Relaxed point defects in ScNa3Ge2Se6 (P-31c)

Each is one defect in a periodic cell, named by the atoms that it adds and removes. Nearby atoms may have rearranged, and its site needn't be the most stable one. Unless it was free, the lattice is the bulk crystal's, which may come from another functional.

One interstitial Se atom (Ge12Na18Sc6Se37, charge -4), loosely relaxed in r2SCAN+rVV10:
73
Lattice="10.1903 5.8834 0 0 11.7668 0 0 0 14.8478" pbc="T T T"
Na 3.571 13.526 0.012
Na 6.752 8.19 0.079
Na 10.074 13.687 0.056
Se 2.153 3.98 1.955
Se 5.697 5.827 1.986
Se 2.288 7.923 1.97
Se 9.225 7.954 1.966
Se 2.328 11.56 1.974
Se 9.147 11.622 1.98
Se 8.88 15.821 1.977
Ge 6.726 11.795 2.209
Se 5.761 14.086 2.203
Se 5.487 9.552 2.409
Ge 3.398 5.915 2.529
Ge 0.041 11.78 2.55
Sc 10.177 9.851 3.695
Na 10.14 13.749 3.741
Na 3.393 1.968 3.753
Sc 6.791 3.999 3.816
Sc 3.397 9.754 3.792
Na 6.885 7.746 3.894
Ge 6.765 11.776 4.694
Ge 3.376 5.88 4.94
Ge 0.028 11.776 4.957
Se 8.104 9.929 5.447
Se 0.997 2.095 5.497
Se 1.093 5.709 5.508
Se 4.517 11.59 5.473
Se 7.74 13.836 5.47
Se 4.686 4.029 5.586
Se 7.961 5.746 5.623
Se 4.328 7.91 5.635
Se 1.261 9.861 5.565
Na 3.355 1.975 7.303
Na 6.759 7.846 7.339
Na 10.155 13.734 7.305
Na 0.03 3.966 7.648
Na 6.732 3.991 7.7
Na 3.351 9.737 7.676
Se 2.203 11.892 9.247
Se 8.896 7.799 9.289
Se 5.826 9.741 9.288
Se 9.023 11.976 9.297
Se 5.475 13.666 9.263
Se 9.152 15.602 9.325
Se 2.421 3.888 9.418
Se 2.064 7.658 9.437
Se 5.606 6.096 9.501
Ge 10.145 5.894 9.897
Ge 6.766 11.812 10.005
Ge 3.382 5.874 10.53
Sc 3.366 2 11.043
Na 0.044 3.922 11.03
Na 3.284 9.615 10.964
Na 6.758 3.976 11.097
Sc 6.753 7.892 11.129
Sc 10.169 13.687 11.13
Ge 10.147 5.885 12.313
Se 4.255 11.704 12.342
Ge 6.719 11.779 12.465
Se 7.964 9.736 12.698
Se 4.494 3.536 12.792
Se 0.856 6.021 12.805
Se 4.781 7.994 12.802
Se 8.006 13.79 12.793
Se 1.251 1.889 12.894
Se 0.973 9.71 12.906
Se 7.874 6.101 12.953
Ge 3.391 5.842 13.226
Na 0.006 3.958 14.638
Na 6.685 3.902 14.691
Na 3.499 9.793 14.669
Se 5.821 11.618 14.832

One interstitial Se atom (Ge12Na18Sc6Se37, charge +1, atomic moments summing to 0.6 μB), relaxed in r2SCAN+rVV10:
73
Lattice="10.1903 5.8834 0 0 11.7668 0 0 0 14.8478" pbc="T T T"
Na 2.943 1.984 0.247
Na 6.78 7.709 0.234
Na 0.071 7.884 0.18
Se 5.657 13.13 0.19
Ge 6.742 11.67 1.646
Se 9.074 11.546 1.767
Se 9.229 7.906 1.934
Se 2.045 4.07 1.98
Se 5.717 5.485 2.045
Se 2.464 7.952 2.034
Se 5.507 9.724 1.995
Se 2.275 11.541 2.022
Se 8.853 15.696 2.091
Ge 3.441 5.876 2.593
Ge 10.171 17.614 2.596
Se 6.02 13.265 3.249
Sc 10.127 9.846 3.684
Na 3.22 1.973 3.847
Na 6.801 7.779 3.752
Sc 3.403 9.813 3.832
Na 10.177 13.717 3.804
Sc 6.892 15.744 4.038
Ge 0.005 0.024 4.99
Ge 3.389 5.854 4.978
Se 7.96 10.101 5.3
Ge 6.667 12.078 5.261
Se 0.862 2.152 5.531
Se 1.089 5.69 5.493
Se 4.692 3.998 5.64
Se 4.356 7.932 5.566
Se 1.336 9.93 5.583
Se 7.941 5.796 5.663
Se 4.439 11.544 5.78
Se 7.89 13.962 5.938
Na 3.309 1.988 7.307
Na 0.184 7.844 7.322
Na 6.804 7.978 7.273
Na 10.129 9.854 7.609
Na 3.425 9.762 7.738
Na 6.782 4.05 7.776
Se 9.152 11.971 9.314
Se 5.518 13.683 9.32
Se 9.279 15.601 9.347
Se 2.443 3.857 9.352
Se 5.725 6.13 9.391
Se 2.175 7.767 9.37
Se 8.915 7.794 9.373
Se 5.878 9.724 9.38
Se 2.313 11.947 9.384
Ge 6.867 11.816 9.844
Ge 0.032 0.021 9.939
Ge 3.463 5.89 9.972
Sc 3.428 2.006 11.088
Na 0.018 3.961 11.127
Sc 0.093 7.87 11.1
Na 3.414 9.731 11.125
Sc 6.848 7.865 11.173
Na 6.84 15.711 11.151
Ge 6.932 11.782 12.213
Ge 0.028 11.762 12.323
Ge 3.431 5.865 12.359
Se 4.584 11.895 12.712
Se 1.307 1.908 12.837
Se 8.225 13.665 12.801
Se 4.401 3.8 12.944
Se 1.154 6.097 12.921
Se 7.949 6.091 12.94
Se 4.743 7.743 12.943
Se 1.043 9.726 12.931
Se 7.786 9.725 12.959
Na 0.029 3.921 14.591
Na 6.903 15.719 14.647
Na 3.451 9.799 14.698

One interstitial Se atom (Ge12Na18Sc6Se37, charge -1, atomic moments summing to 0.7 μB), loosely relaxed in r2SCAN+rVV10:
73
Lattice="10.1903 5.8834 0 0 11.7668 0 0 0 14.8478" pbc="T T T"
Na 3.444 2.07 0.131
Na 0.023 7.787 0.136
Na 6.743 7.835 0.188
Se 5.664 5.671 1.934
Se 8.901 15.755 1.923
Se 2.082 4.008 1.962
Se 2.411 7.964 1.971
Se 5.519 9.848 1.995
Se 9.082 11.593 1.953
Se 5.814 13.812 1.958
Se 9.04 8.038 2.124
Ge 0.035 0.072 2.318
Se 2.51 11.65 2.332
Ge 3.388 5.892 2.541
Ge 6.802 11.748 2.555
Na 10.187 13.73 3.714
Sc 6.814 15.689 3.706
Na 3.454 2.07 3.813
Na 6.74 7.821 3.799
Sc 3.424 9.741 3.837
Sc 10.169 9.803 3.754
Ge 0.004 11.745 4.765
Ge 3.392 5.855 4.942
Ge 6.798 11.752 4.953
Se 0.964 2.043 5.469
Se 4.728 4 5.537
Se 1.116 5.704 5.525
Se 7.932 5.677 5.459
Se 1.282 9.87 5.492
Se 7.766 13.839 5.496
Se 4.388 7.895 5.589
Se 8.098 9.883 5.562
Se 4.54 11.573 5.573
Na 3.363 13.707 7.237
Na 10.173 13.752 7.221
Na 6.841 7.806 7.264
Na 0.006 3.858 7.601
Na 3.365 9.806 7.626
Na 6.86 15.71 7.608
Se 9.013 11.931 9.244
Se 2.423 3.833 9.286
Se 5.68 6.056 9.338
Se 2.079 7.741 9.289
Se 5.798 9.667 9.345
Se 5.511 13.658 9.274
Se 8.877 7.723 9.405
Se 2.266 11.93 9.375
Se 9.233 15.575 9.382
Ge 3.398 5.886 9.9
Ge 6.756 11.753 9.894
Ge 0.012 11.75 10.083
Sc 3.432 1.987 11.049
Na 10.025 9.93 11.003
Na 3.382 9.78 11.115
Sc 10.18 13.651 11.064
Na 6.828 15.676 11.101
Sc 6.777 7.811 11.15
Ge 3.386 5.859 12.297
Ge 6.74 11.75 12.294
Se 1.242 2.175 12.455
Ge 0.013 11.694 12.533
Se 4.469 3.836 12.849
Se 0.996 9.493 12.766
Se 1.094 5.973 12.867
Se 7.845 6.036 12.91
Se 4.642 7.768 12.904
Se 7.724 9.695 12.905
Se 4.455 11.971 12.881
Se 8.084 13.596 12.874
Na 10.176 9.638 14.684
Na 6.825 15.653 14.664
Na 3.277 9.966 14.75
Se 0.984 12.274 14.752

One interstitial Se atom (Ge12Na18Sc6Se37, charge -3, atomic moments summing to 0.7 μB), loosely relaxed in r2SCAN+rVV10:
73
Lattice="10.1903 5.8834 0 0 11.7668 0 0 0 14.8478" pbc="T T T"
Se 5.829 11.574 0
Na 3.557 13.517 0.049
Na 6.757 8.151 0.147
Na 10.114 13.736 0.13
Se 2.152 3.987 1.967
Se 5.686 5.821 2.001
Se 2.296 7.924 1.998
Se 9.225 7.954 1.969
Se 2.319 11.561 1.99
Se 9.144 11.619 1.981
Se 8.879 15.817 1.986
Ge 6.736 11.79 2.238
Se 5.764 14.067 2.194
Se 5.483 9.573 2.428
Ge 3.393 5.913 2.572
Ge 0.033 11.781 2.565
Sc 10.181 9.844 3.706
Na 3.392 1.976 3.763
Sc 6.787 3.999 3.819
Sc 3.381 9.762 3.817
Na 10.134 13.745 3.755
Na 6.89 7.745 3.888
Ge 6.764 11.776 4.718
Ge 0.02 0.012 4.971
Ge 3.369 5.878 4.979
Se 0.99 2.096 5.513
Se 1.084 5.705 5.526
Se 8.098 9.926 5.458
Se 4.517 11.597 5.492
Se 7.737 13.837 5.482
Se 4.69 4.026 5.598
Se 7.953 5.745 5.631
Se 4.32 7.915 5.649
Se 1.253 9.866 5.59
Na 6.762 7.894 7.297
Na 3.396 13.726 7.261
Na 10.114 13.711 7.275
Na 3.385 9.802 7.649
Na 10.158 9.845 7.622
Na 6.775 3.94 7.667
Se 2.198 11.939 9.24
Se 2.403 3.87 9.323
Se 8.862 7.786 9.306
Se 5.823 9.734 9.346
Se 5.484 13.672 9.315
Se 9.185 15.589 9.344
Se 5.632 6.077 9.411
Se 2.056 7.69 9.351
Se 9.02 11.977 9.362
Ge 10.15 5.904 9.901
Ge 6.757 11.809 10.073
Ge 3.382 5.874 10.162
Na 0.041 3.94 11.045
Na 3.285 9.615 10.968
Sc 3.366 1.987 11.054
Na 6.776 3.959 11.115
Sc 6.772 7.888 11.151
Sc 10.153 13.711 11.152
Ge 10.159 5.897 12.311
Se 4.217 11.722 12.356
Ge 6.707 11.766 12.536
Ge 3.392 5.839 12.634
Se 7.948 9.7 12.721
Se 4.463 3.612 12.845
Se 8.043 13.766 12.841
Se 1.245 1.919 12.88
Se 0.949 6.052 12.872
Se 7.88 6.082 12.939
Se 4.742 7.902 12.859
Se 0.984 9.721 12.898
Na 0.014 3.948 14.67
Na 6.711 3.93 14.727
Na 3.474 9.776 14.722

Na in place of one Ge atom (Ge11Na19Sc6Se36, charge +1), relaxed in r2SCAN+rVV10:
72
Lattice="10.1903 5.8834 0 0 11.7668 0 0 0 14.8478" pbc="T T T"
Na 0.086 7.74 0.116
Na 3.321 1.986 0.207
Na 6.579 8.014 0.156
Na 9.733 5.882 0.664
Se 5.724 5.707 1.795
Se 8.874 11.22 1.841
Se 8.878 8.81 1.931
Se 5.565 13.75 1.941
Se 8.847 15.272 1.861
Se 2.073 4.07 1.991
Se 2.377 7.957 1.996
Se 5.195 9.929 1.965
Ge 3.471 5.921 2.513
Se 1.678 11.681 2.613
Ge 6.537 11.733 2.581
Sc 6.938 15.629 3.483
Na 6.673 7.962 3.68
Na 3.396 2.034 3.832
Na 0.068 7.904 3.817
Sc 3.265 9.819 3.868
Sc 0.123 3.983 3.962
Ge 0.351 11.764 4.623
Se 8.2 5.8 4.923
Ge 3.528 5.881 4.916
Ge 6.778 11.773 4.977
Se 4.88 4.049 5.478
Se 4.418 7.972 5.543
Se 7.79 13.839 5.452
Se 1.012 2.079 5.57
Se 1.236 5.754 5.563
Se 8.12 9.93 5.578
Se 4.511 11.596 5.585
Se 1.288 9.882 5.678
Na 3.499 2.043 7.245
Na 6.88 7.75 7.173
Na 10.149 13.689 7.285
Na 6.891 15.717 7.559
Na 0.029 3.941 7.674
Na 3.469 9.797 7.673
Se 2.12 7.755 9.341
Se 8.893 7.754 9.333
Se 5.879 9.662 9.345
Se 2.313 11.963 9.344
Se 2.467 3.799 9.365
Se 5.729 6.045 9.36
Se 9.089 11.937 9.368
Se 5.529 13.645 9.359
Se 9.236 15.576 9.351
Ge 3.441 5.88 9.914
Ge 6.81 11.748 9.937
Ge 0.033 11.77 9.868
Na 0.026 3.901 11.113
Sc 0.029 7.822 11.106
Sc 6.815 7.835 11.144
Na 3.422 9.811 11.12
Sc 3.458 13.71 11.134
Na 6.82 15.665 11.163
Ge 3.437 5.852 12.3
Ge 6.812 11.729 12.323
Ge 10.189 17.618 12.252
Se 1.328 1.804 12.932
Se 4.383 3.793 12.931
Se 1.154 6.069 12.865
Se 4.697 7.765 12.869
Se 0.986 9.697 12.907
Se 7.812 9.679 12.918
Se 4.533 11.945 12.943
Se 8.14 13.591 12.89
Se 7.95 6.07 13.008
Na 0.193 3.95 14.494
Na 3.328 9.768 14.63
Na 6.773 15.444 14.691

Na in place of one Ge atom (Ge11Na19Sc6Se36, charge +3), loosely relaxed in r2SCAN+rVV10:
72
Lattice="10.1903 5.8834 0 0 11.7668 0 0 0 14.8478" pbc="T T T"
Na 3.428 2.079 0.087
Na 0.111 7.718 0.064
Na 6.568 8.053 0.16
Na 9.8 5.955 0.397
Se 6.456 13.866 1.738
Se 5.722 5.673 1.899
Se 5.163 10.14 1.914
Se 8.997 10.988 1.851
Se 8.556 15.062 1.9
Se 2.132 3.959 2.001
Se 2.398 7.939 1.967
Se 8.943 8.619 1.992
Ge 3.44 5.874 2.512
Se 1.393 11.43 2.572
Ge 6.794 11.624 2.649
Na 6.645 8.007 3.683
Na 3.37 1.962 3.812
Sc 6.785 4.004 3.831
Na 0.104 7.876 3.896
Sc 3.254 9.775 3.873
Sc 0.164 3.895 4.004
Ge 0.334 11.694 4.701
Ge 3.453 5.888 4.912
Se 8.185 5.851 5.008
Ge 6.819 11.774 5.056
Se 4.751 4.004 5.526
Se 4.403 7.953 5.519
Se 4.519 11.604 5.511
Se 7.79 13.857 5.528
Se 1.054 1.999 5.583
Se 1.189 5.727 5.58
Se 8.129 9.898 5.6
Se 1.316 9.839 5.73
Na 6.823 7.806 7.247
Na 3.461 13.733 7.316
Na 10.154 13.68 7.353
Na 6.823 3.96 7.649
Na 0.025 3.934 7.726
Na 3.485 9.802 7.709
Se 2.101 7.789 9.349
Se 8.88 7.769 9.316
Se 2.303 11.949 9.34
Se 9.212 15.584 9.341
Se 2.449 3.816 9.353
Se 5.695 6.083 9.35
Se 5.865 9.708 9.351
Se 9.081 11.947 9.387
Se 5.516 13.658 9.35
Ge 0.013 0.01 9.819
Ge 3.409 5.903 9.898
Ge 6.806 11.782 9.962
Na 0.007 3.908 11.109
Sc 0.007 7.836 11.113
Sc 6.793 7.884 11.118
Na 3.413 9.823 11.126
Sc 3.44 13.722 11.101
Na 6.803 15.69 11.1
Ge 0.007 11.756 12.196
Ge 3.405 5.884 12.277
Ge 6.803 11.769 12.349
Se 1.336 1.803 12.918
Se 4.362 3.822 12.872
Se 1.131 6.072 12.863
Se 4.7 7.76 12.874
Se 0.939 9.725 12.948
Se 7.787 9.708 12.933
Se 8.119 13.642 12.918
Se 7.959 6.153 12.958
Se 4.523 11.983 12.957
Na 0.185 3.902 14.423
Na 6.714 4.038 14.396
Na 3.365 9.749 14.505

Na in place of one Ge atom (Ge11Na19Sc6Se36, charge -1), relaxed in r2SCAN+rVV10:
72
Lattice="10.1903 5.8834 0 0 11.7668 0 0 0 14.8478" pbc="T T T"
Na 6.837 7.881 0.337
Na 3.396 13.673 0.338
Na 10.114 13.739 0.332
Na 0 11.753 0.46
Se 2.094 4.021 1.929
Se 5.68 5.687 1.9
Se 2.41 7.949 1.91
Se 5.49 9.895 1.965
Se 9.062 11.547 1.954
Se 5.799 13.81 1.959
Se 2.162 11.654 2.241
Se 8.98 15.819 2.188
Se 9.233 7.794 2.279
Ge 3.405 5.898 2.5
Ge 6.792 11.766 2.573
Na 0.007 7.801 3.725
Na 6.734 7.853 3.743
Sc 3.337 9.838 3.733
Sc 6.853 15.713 3.71
Na 3.429 2.005 3.756
Sc 0.008 3.874 3.761
Ge 0.002 0.036 3.889
Ge 3.401 5.881 4.91
Ge 6.792 11.751 4.974
Se 8.059 5.734 5.232
Se 1.186 9.996 5.235
Se 0.947 1.942 5.284
Se 4.732 4.034 5.532
Se 1.137 5.692 5.534
Se 4.331 7.96 5.528
Se 4.516 11.588 5.545
Se 7.765 13.824 5.534
Se 8.098 9.875 5.555
Na 3.316 1.988 7.138
Na 6.819 7.755 7.129
Na 0.052 7.937 7.128
Na 0.054 3.826 7.518
Na 6.877 4.004 7.506
Na 3.287 9.832 7.507
Se 8.857 7.775 9.34
Se 2.292 11.968 9.349
Se 2.43 3.814 9.397
Se 5.679 6.068 9.39
Se 2.087 7.775 9.384
Se 5.834 9.693 9.366
Se 9.072 11.968 9.36
Se 5.476 13.653 9.363
Se 9.231 15.568 9.352
Ge 0.001 0.014 9.842
Ge 3.398 5.894 9.977
Ge 6.794 11.776 9.951
Sc 0.007 7.818 11.159
Sc 6.775 7.854 11.161
Na 3.411 9.803 11.159
Na 10.181 9.824 11.152
Sc 3.425 13.738 11.163
Na 6.783 15.678 11.161
Ge 10.182 17.644 12.222
Ge 6.788 11.755 12.348
Ge 3.393 5.876 12.374
Se 1.288 1.844 12.95
Se 7.774 9.691 12.944
Se 4.503 11.96 12.946
Se 8.103 13.634 12.929
Se 4.369 3.808 12.963
Se 1.106 6.086 12.962
Se 7.934 6.08 12.96
Se 4.711 7.753 12.955
Se 0.96 9.728 12.953
Na 10.143 9.768 14.803
Na 3.399 9.878 14.813
Na 6.868 15.617 14.811

Na in place of one Ge atom (Ge11Na19Sc6Se36, charge -3), loosely relaxed in r2SCAN+rVV10:
72
Lattice="10.1903 5.8834 0 0 11.7668 0 0 0 14.8478" pbc="T T T"
Na 3.547 9.889 0.045
Na 10.055 9.879 0.035
Na 6.797 15.517 0.036
Na 3.357 13.653 0.346
Na 10.124 13.806 0.348
Na 6.891 7.87 0.36
Na 0.006 11.762 0.668
Se 2.093 4.036 1.893
Se 5.677 5.677 1.886
Se 2.424 7.953 1.885
Se 5.618 9.806 2.038
Se 9.077 11.723 2.009
Se 5.678 13.762 2.02
Se 9.2 8.037 2.062
Se 2.38 11.575 2.052
Se 8.821 15.714 2.065
Ge 3.405 5.9 2.501
Ge 6.793 11.768 2.581
Na 3.307 1.94 3.739
Na 6.88 7.771 3.74
Na 0.008 7.937 3.735
Sc 10.178 9.731 3.715
Sc 3.317 9.867 3.715
Sc 6.859 15.711 3.725
Ge 10.187 17.645 4.017
Ge 3.396 5.883 4.909
Ge 6.788 11.745 4.979
Se 0.937 2.081 5.379
Se 7.935 5.634 5.384
Se 1.324 9.905 5.38
Se 4.612 3.952 5.501
Se 1.114 5.817 5.479
Se 4.464 7.903 5.471
Se 8.105 9.881 5.579
Se 4.516 11.581 5.57
Se 7.745 13.817 5.573
Na 3.24 1.947 7.099
Na 6.877 7.708 7.086
Na 0.051 7.988 7.093
Na 0.111 3.93 7.439
Na 3.345 9.721 7.43
Na 6.756 4.002 7.452
Se 8.878 7.784 9.349
Se 2.426 3.818 9.4
Se 5.673 6.066 9.398
Se 2.089 7.772 9.391
Se 5.847 9.682 9.355
Se 2.29 11.942 9.358
Se 9.074 11.982 9.356
Se 5.458 13.645 9.351
Se 9.211 15.577 9.364
Ge 0 0.012 9.873
Ge 6.793 11.775 9.922
Ge 3.396 5.893 9.992
Na 10.181 9.832 11.147
Sc 0.003 7.843 11.153
Sc 6.797 7.846 11.152
Na 3.423 9.8 11.151
Sc 3.403 13.724 11.152
Na 6.776 15.671 11.153
Ge 6.788 11.759 12.312
Ge 10.185 17.644 12.255
Ge 3.392 5.877 12.384
Se 1.282 1.864 12.931
Se 4.361 3.798 12.945
Se 1.102 6.102 12.948
Se 7.923 6.066 12.944
Se 4.725 7.749 12.942
Se 0.982 9.725 12.942
Se 7.77 9.7 12.916
Se 4.51 11.961 12.918
Se 8.096 13.634 12.91

Na in place of one Ge atom (Ge11Na19Sc6Se36, charge +2, atomic moments summing to 0.6 μB), loosely relaxed in r2SCAN+rVV10:
72
Lattice="10.1903 5.8834 0 0 11.7668 0 0 0 14.8478" pbc="T T T"
Na 0.063 7.73 0.117
Na 3.455 2.032 0.163
Na 6.583 8.013 0.154
Na 9.826 5.882 0.43
Se 8.891 11.1 1.839
Se 5.705 5.696 1.857
Se 8.903 8.719 1.945
Se 5.161 9.987 1.949
Se 5.902 13.813 1.855
Se 8.804 15.347 1.908
Se 2.091 4.015 1.99
Se 2.364 7.945 1.986
Ge 3.437 5.898 2.515
Se 1.495 11.539 2.589
Ge 6.61 11.693 2.594
Na 6.656 7.988 3.685
Sc 6.844 15.707 3.669
Na 3.454 2.011 3.765
Na 0.06 7.88 3.86
Sc 3.25 9.785 3.88
Sc 0.132 3.944 3.971
Ge 0.337 11.735 4.685
Ge 3.481 5.889 4.915
Se 8.188 5.828 4.988
Ge 6.784 11.765 4.993
Se 4.819 4.039 5.509
Se 4.404 7.963 5.54
Se 4.498 11.602 5.537
Se 7.774 13.84 5.486
Se 1.061 2.05 5.55
Se 1.204 5.739 5.573
Se 8.117 9.914 5.583
Se 1.289 9.857 5.717
Na 6.855 7.78 7.217
Na 10.139 13.676 7.329
Na 3.481 13.767 7.282
Na 6.862 15.72 7.611
Na 0.031 3.932 7.687
Na 3.481 9.804 7.693
Se 8.894 7.763 9.321
Se 2.317 11.955 9.341
Se 2.457 3.804 9.365
Se 5.71 6.062 9.358
Se 2.109 7.769 9.35
Se 5.877 9.687 9.351
Se 9.091 11.935 9.389
Se 5.527 13.651 9.36
Se 9.229 15.578 9.353
Ge 0.031 11.774 9.83
Ge 3.423 5.889 9.911
Ge 6.813 11.765 9.958
Na 0.023 3.901 11.12
Sc 0.022 7.824 11.118
Sc 6.809 7.857 11.125
Na 3.419 9.811 11.123
Sc 3.456 13.716 11.124
Na 6.816 15.675 11.133
Ge 0.012 11.747 12.208
Ge 3.424 5.865 12.294
Ge 6.809 11.744 12.343
Se 1.346 1.792 12.936
Se 4.388 3.808 12.905
Se 1.148 6.075 12.88
Se 4.705 7.759 12.866
Se 0.957 9.712 12.934
Se 7.805 9.688 12.924
Se 4.528 11.952 12.945
Se 8.132 13.613 12.911
Se 7.957 6.102 12.965
Na 0.197 3.915 14.467
Na 3.359 9.729 14.557
Na 6.784 15.653 14.55

Na in place of one Ge atom (Ge11Na19Sc6Se36, charge -2, atomic moments summing to 0.6 μB), loosely relaxed in r2SCAN+rVV10:
72
Lattice="10.1903 5.8834 0 0 11.7668 0 0 0 14.8478" pbc="T T T"
Na 10.096 9.788 0.008
Na 3.444 9.905 0.01
Na 6.851 15.579 0.013
Na 3.385 13.652 0.348
Na 10.118 13.767 0.347
Na 6.865 7.876 0.352
Na 0.001 11.757 0.533
Se 2.096 4.024 1.912
Se 5.676 5.685 1.895
Se 2.418 7.952 1.899
Se 5.549 9.851 1.988
Se 9.07 11.628 1.972
Se 5.741 13.785 1.984
Se 8.913 15.766 2.127
Se 9.211 7.898 2.184
Se 2.262 11.623 2.151
Ge 3.404 5.899 2.503
Ge 6.792 11.764 2.568
Na 3.382 1.974 3.748
Sc -0.001 3.856 3.739
Na 6.788 7.825 3.74
Na 0.006 7.854 3.727
Sc 3.319 9.858 3.725
Sc 6.864 15.716 3.712
Ge 10.188 5.909 3.941
Ge 3.399 5.88 4.912
Ge 6.792 11.75 4.967
Se 0.952 2.008 5.327
Se 7.99 5.704 5.298
Se 1.246 9.939 5.306
Se 4.676 3.991 5.516
Se 1.124 5.751 5.506
Se 4.394 7.934 5.501
Se 7.758 13.821 5.546
Se 8.1 9.878 5.563
Se 4.519 11.587 5.555
Na 3.284 1.972 7.121
Na 6.837 7.737 7.109
Na 0.049 7.951 7.112
Na 0.083 3.858 7.469
Na 6.844 4.022 7.464
Na 3.289 9.789 7.459
Se 8.868 7.78 9.344
Se 2.428 3.816 9.4
Se 5.676 6.067 9.396
Se 2.089 7.772 9.389
Se 5.839 9.689 9.366
Se 2.291 11.956 9.356
Se 9.073 11.973 9.362
Se 5.47 13.653 9.36
Se 9.223 15.573 9.359
Ge 0.001 0.014 9.861
Ge 6.793 11.778 9.936
Ge 3.398 5.893 9.989
Sc 0.007 7.826 11.159
Sc 6.783 7.85 11.159
Na 3.414 9.801 11.157
Na 10.183 9.827 11.151
Sc 3.418 13.735 11.16
Na 6.782 15.678 11.159
Ge 10.185 17.644 12.241
Ge 6.791 11.758 12.332
Ge 3.392 5.876 12.382
Se 1.286 1.854 12.945
Se 7.772 9.695 12.932
Se 4.509 11.961 12.931
Se 8.101 13.636 12.924
Se 4.368 3.803 12.959
Se 1.104 6.091 12.961
Se 7.931 6.072 12.956
Se 4.715 7.752 12.952
Se 0.97 9.725 12.951

Na in place of one Se atom (Ge12Na19Sc6Se35, charge +1), relaxed in r2SCAN+rVV10:
72
Lattice="10.1903 5.8834 0 0 11.7668 0 0 0 14.8478" pbc="T T T"
Na 0.234 8.375 0.132
Na 6.683 7.836 0.253
Na 3.492 13.749 0.25
Se 5.581 5.67 1.937
Se 2.249 11.603 1.915
Se 8.832 15.845 1.929
Se 1.907 4.074 2.014
Se 2.347 7.974 1.97
Se 9.119 8.025 2.018
Se 5.47 9.906 2.015
Se 5.858 13.779 2.005
Ge 7.091 11.691 2.409
Ge 3.315 5.903 2.546
Ge 10.172 5.939 2.536
Sc 6.718 3.894 3.717
Na 6.697 7.836 3.75
Sc 3.389 9.838 3.738
Na 3.426 13.709 3.714
Na 10.162 13.836 3.77
Sc 0.021 3.752 3.976
Ge 6.819 11.745 4.797
Ge 3.336 5.883 4.934
Ge 10.148 17.609 4.934
Se 4.652 4.012 5.517
Se 1.036 5.719 5.495
Se 7.874 5.704 5.489
Se 4.3 7.95 5.523
Se 1.294 9.885 5.532
Se 4.551 11.573 5.471
Se 7.732 13.835 5.483
Se 1.018 1.984 5.596
Se 8.076 9.849 5.559
Na 6.74 7.814 7.24
Na 3.473 13.696 7.229
Na 10.131 13.743 7.242
Na 6.793 3.95 7.595
Na 3.418 9.826 7.61
Na 10.187 9.791 7.638
Se 2.443 3.812 9.339
Se 2.084 7.768 9.342
Se 8.85 7.764 9.342
Se 2.274 11.953 9.318
Se 5.523 13.659 9.316
Se 5.645 6.071 9.408
Se 5.851 9.688 9.358
Se 9.113 11.934 9.355
Se 9.198 15.579 9.363
Ge 10.182 5.896 9.89
Ge 6.828 11.771 9.86
Ge 3.361 5.891 9.973
Na 0.026 3.895 11.137
Na 6.775 3.961 11.146
Sc 0.03 7.851 11.109
Na 3.455 9.815 11.087
Sc 3.432 13.714 11.069
Sc 6.791 7.812 11.154
Ge 6.77 11.775 12.239
Ge 0 11.753 12.271
Ge 3.345 5.867 12.374
Se 1.398 1.789 12.846
Se 1.089 9.727 12.775
Se 4.337 3.801 12.918
Se 4.686 7.742 12.922
Se 7.78 9.724 12.942
Se 4.528 11.974 12.894
Se 8.079 13.683 12.889
Se 1.053 6.08 13.009
Se 7.938 6.093 12.961
Na 0.262 3.49 14.63
Na 6.693 3.918 14.704
Na 3.493 9.829 14.693
Na 8.45 11.723 14.839

Na in place of one Se atom (Ge12Na19Sc6Se35, charge +3), relaxed in r2SCAN+rVV10:
72
Lattice="10.1903 5.8834 0 0 11.7668 0 0 0 14.8478" pbc="T T T"
Na 6.864 7.723 0.135
Na 0.123 8.05 0.054
Na 6.69 11.833 0.079
Na 3.293 2.042 0.159
Se 5.632 5.638 1.898
Se 2.353 7.937 1.908
Se 5.476 9.857 1.934
Se 2.286 11.587 1.939
Se 8.859 15.799 1.926
Se 1.906 4.095 1.962
Se 9.189 8.016 2.029
Se 5.742 13.832 1.999
Ge 0.006 0.023 2.522
Ge 3.355 5.89 2.512
Ge 6.071 11.793 3.067
Na 3.315 2.07 3.694
Sc 6.77 3.995 3.732
Na 6.776 7.775 3.728
Sc 3.336 9.723 3.677
Na 0.074 7.963 3.773
Sc 0.164 3.688 3.976
Ge 3.391 5.885 4.901
Ge 0.011 11.682 4.917
Ge 7.161 11.75 5.147
Se 4.684 11.641 5.273
Se 4.706 4.013 5.492
Se 1.098 5.697 5.476
Se 7.934 5.657 5.515
Se 4.372 7.96 5.467
Se 1.375 9.868 5.528
Se 7.882 13.909 5.545
Se 1.056 1.934 5.63
Se 8.199 9.751 5.623
Na 6.759 7.742 7.301
Na 0.096 7.868 7.311
Na 3.474 13.756 7.283
Na 0.119 3.918 7.721
Na 6.825 3.973 7.695
Na 3.407 9.77 7.671
Se 8.908 7.774 9.324
Se 5.865 9.692 9.286
Se 2.329 11.956 9.323
Se 9.146 11.954 9.3
Se 5.533 13.666 9.283
Se 2.5 3.822 9.359
Se 5.707 6.069 9.4
Se 2.136 7.762 9.37
Se 9.26 15.582 9.356
Ge 6.853 11.775 9.743
Ge 0.043 11.785 9.888
Ge 3.435 5.895 9.982
Na 0.057 3.924 11.121
Sc 6.838 7.833 11.127
Sc 0.064 7.853 11.12
Na 3.458 9.802 11.112
Sc 3.44 13.733 11.106
Na 6.83 15.695 11.136
Ge 6.834 11.754 12.109
Ge 0.044 11.768 12.271
Ge 3.422 5.88 12.372
Se 1.046 9.719 12.843
Se 1.363 1.857 12.866
Se 4.4 3.804 12.932
Se 7.967 6.092 12.891
Se 4.748 7.758 12.935
Se 7.792 9.742 12.924
Se 4.589 11.961 12.884
Se 8.11 13.599 12.92
Se 1.132 6.084 12.951
Na 0.106 3.797 14.529
Na 6.823 4.017 14.548
Na 3.352 9.792 14.588
